Relaxed surfaces of Pd3Au3Al4Zn2 (P-3m1)

Miller indices refer to the conventional cell with roughly a = 4.4 Å, c = 10.8 Å. A slab's termination, or an adsorbate's site, needn't be the most stable one. Unless it was free, the lattice is the bulk crystal's, which may come from another functional.

A (01-14) slab (20 Al, 15 Au, 15 Pd and 10 Zn atoms), relaxed in r2SCAN:
60
Lattice="4.381 0 0 0 18.6125 0 0 0 23.3072" pbc="T T F"
Zn 0 1.549 7.196
Au 2.191 6.189 7.204
Al 0 7.732 7.235
Zn 0 10.9 7.199
Au 2.191 12.491 7.205
Al 0 13.953 7.233
Al 0 17.076 7.213
Al 0 4.645 7.285
Pd 2.191 15.547 7.343
Au 2.191 18.567 7.266
Pd 2.191 3.167 7.394
Pd 2.191 9.196 7.408
Al 2.191 10.925 9.306
Al 2.191 1.541 9.353
Al 2.191 7.691 9.435
Au 0 9.326 9.447
Au 0 15.512 9.441
Al 2.191 17.036 9.44
Au 0 3.068 9.517
Zn 2.191 4.694 9.469
Zn 2.191 13.957 9.456
Pd 0 6.241 9.564
Pd 0 12.387 9.625
Pd 0 18.591 9.562
Pd 2.191 9.349 11.5
Al 0 4.653 11.64
Al 0 13.999 11.638
Zn 0 16.995 11.646
Au 2.191 18.61 11.593
Al 0 1.534 11.667
Pd 2.191 3.094 11.654
Au 2.191 6.19 11.715
Zn 0 7.805 11.661
Al 0 10.801 11.669
Au 2.191 12.4 11.654
Pd 2.191 15.451 11.807
Pd 0 6.209 13.745
Pd 0 12.413 13.682
Pd 0 18.558 13.743
Zn 2.191 1.493 13.838
Au 0 3.119 13.79
Al 2.191 7.763 13.868
Au 0 9.287 13.866
Zn 2.191 10.843 13.852
Au 0 15.473 13.86
Al 2.191 17.108 13.872
Al 2.191 4.646 13.954
Al 2.191 13.875 14.001
Pd 2.191 3.02 15.913
Pd 2.191 15.604 15.899
Al 0 1.542 16.022
Au 2.191 6.233 16.041
Pd 2.191 9.253 15.964
Zn 0 4.638 16.111
Al 0 7.724 16.094
Al 0 10.847 16.074
Au 2.191 12.308 16.103
Zn 0 13.899 16.108
Al 0 17.068 16.072
Au 2.191 18.61 16.103

A (11-20) slab (20 Al, 15 Au, 15 Pd and 10 Zn atoms), relaxed in r2SCAN:
60
Lattice="7.5881 0 0 0 10.7752 0 0 0 23.042" pbc="T T F"
Al 2.527 0.901 7.117
Au 5.018 1.786 7.092
Zn 7.574 2.698 7.051
Al 5.074 4.47 7.133
Au 0 5.388 7.133
Al 2.514 6.305 7.133
Zn 0.014 8.078 7.051
Au 2.57 8.989 7.092
Al 5.061 9.875 7.117
Pd 2.561 3.619 7.244
Pd 5.028 7.156 7.244
Pd 0 0 7.268
Al 6.302 0.943 9.248
Al 1.286 9.832 9.248
Au 1.269 1.766 9.328
Zn 3.814 2.676 9.329
Al 1.254 4.47 9.262
Al 6.334 6.305 9.262
Zn 3.775 8.099 9.329
Au 6.32 9.009 9.328
Au 3.794 5.388 9.364
Pd 3.794 0 9.486
Pd 6.331 3.635 9.45
Pd 1.257 7.14 9.45
Pd 0 0 11.521
Al 2.509 0.989 11.521
Au 5.11 1.725 11.521
Zn 0.045 2.666 11.521
Pd 2.495 3.705 11.521
Al 5.039 4.431 11.521
Au 0 5.388 11.521
Al 2.549 6.344 11.521
Pd 5.093 7.07 11.521
Zn 7.543 8.109 11.521
Au 2.478 9.05 11.521
Al 5.079 9.787 11.521
Pd 3.794 0 13.556
Pd 6.331 3.635 13.592
Pd 1.257 7.14 13.592
Au 1.269 1.766 13.714
Zn 3.814 2.676 13.713
Au 3.794 5.388 13.678
Zn 3.775 8.099 13.713
Au 6.32 9.009 13.714
Al 6.302 0.943 13.794
Al 1.254 4.47 13.78
Al 6.334 6.305 13.78
Al 1.286 9.832 13.794
Pd 0 0 15.774
Pd 2.561 3.619 15.798
Pd 5.028 7.156 15.798
Al 2.527 0.901 15.925
Al 5.074 4.47 15.909
Au 0 5.388 15.909
Al 2.514 6.305 15.909
Al 5.061 9.875 15.925
Au 5.018 1.786 15.95
Zn 7.574 2.698 15.991
Zn 0.014 8.078 15.991
Au 2.57 8.989 15.95

A (01-13) slab (16 Al, 12 Au, 12 Pd and 8 Zn atoms), relaxed in r2SCAN with the first 18 atoms held:
48
Lattice="4.381 0 0 -2.1905 15.6736 0 0 0 24.6052" pbc="T T F"
Pd 0 12.918 10.402
Al 2.191 14.51 10.56
Au 2.191 0.256 10.901
Zn 0 1.85 11.056
Pd 2.191 3.489 11.164
Al 0 4.861 11.555
Au 2.191 6.459 11.706
Al 0 8.057 11.858
Pd 2.191 9.429 12.249
Zn 0 11.068 12.357
Au 2.191 12.662 12.512
Al 0 14.082 12.852
Pd 0 0 13.011
Al 2.191 1.592 13.169
Au 0 3.011 13.509
Zn 2.191 4.606 13.664
Pd 0 6.245 13.773
Al 2.191 7.616 14.163
Zn 0.003 5.824 7.362
Au 2.194 7.3 7.377
Al 0.003 8.759 7.498
Pd 2.191 10.25 7.893
Al 0.002 11.755 7.929
Au 2.192 13.22 8.238
Zn 0 14.81 8.313
Pd -0.002 0.625 8.762
Al 2.19 2.089 8.856
Au 0.002 3.649 8.973
Al 2.192 5.196 9.041
Pd -0.001 6.667 9.798
Zn 2.191 8.33 9.777
Au 0.001 9.889 9.943
Al 2.191 11.39 10.178
Au 0 9.193 14.29
Al 2.192 10.768 14.531
Pd 0.002 12.204 14.673
Zn 2.192 13.777 14.846
Au -0.001 15.561 15.263
Al 0 1.318 15.647
Pd 2.192 2.831 15.553
Al 0.001 4.354 15.868
Au 2.191 5.813 16.083
Pd 2.19 8.969 16.338
Zn 0 7.341 16.376
Al -0.002 10.371 16.746
Au 2.187 11.872 16.932
Al -0.001 13.451 17.001
Pd 2.19 14.786 17.048

A (0001) slab (8 Al, 6 Au, 6 Pd and 4 Zn atoms), relaxed in r2SCAN with the first 10 atoms held:
24
Lattice="4.381 0 0 0 7.5881 0 0 0 25.0552" pbc="T T F"
Al 0 2.529 10.811
Al 2.191 6.323 10.811
Au 2.191 1.265 11.539
Au 0 5.059 11.539
Zn 0 0 12.523
Zn 2.191 3.794 12.523
Pd 0 2.529 13.571
Pd 2.191 6.323 13.571
Al 2.191 1.265 14.231
Al 0 5.059 14.231
Zn 0 7.581 7.437
Au 0 2.52 8.231
Au 2.191 6.345 8.162
Al 2.191 1.302 8.661
Al 0 5.055 8.782
Pd 2.191 3.804 9.734
Pd 0 7.575 10.051
Au 2.191 3.798 15.073
Au 0 7.543 15.36
Al 2.191 6.314 16.305
Al 0 2.485 16.403
Pd 2.191 1.282 16.71
Pd 0 4.976 16.794
Zn 2.191 3.801 17.657
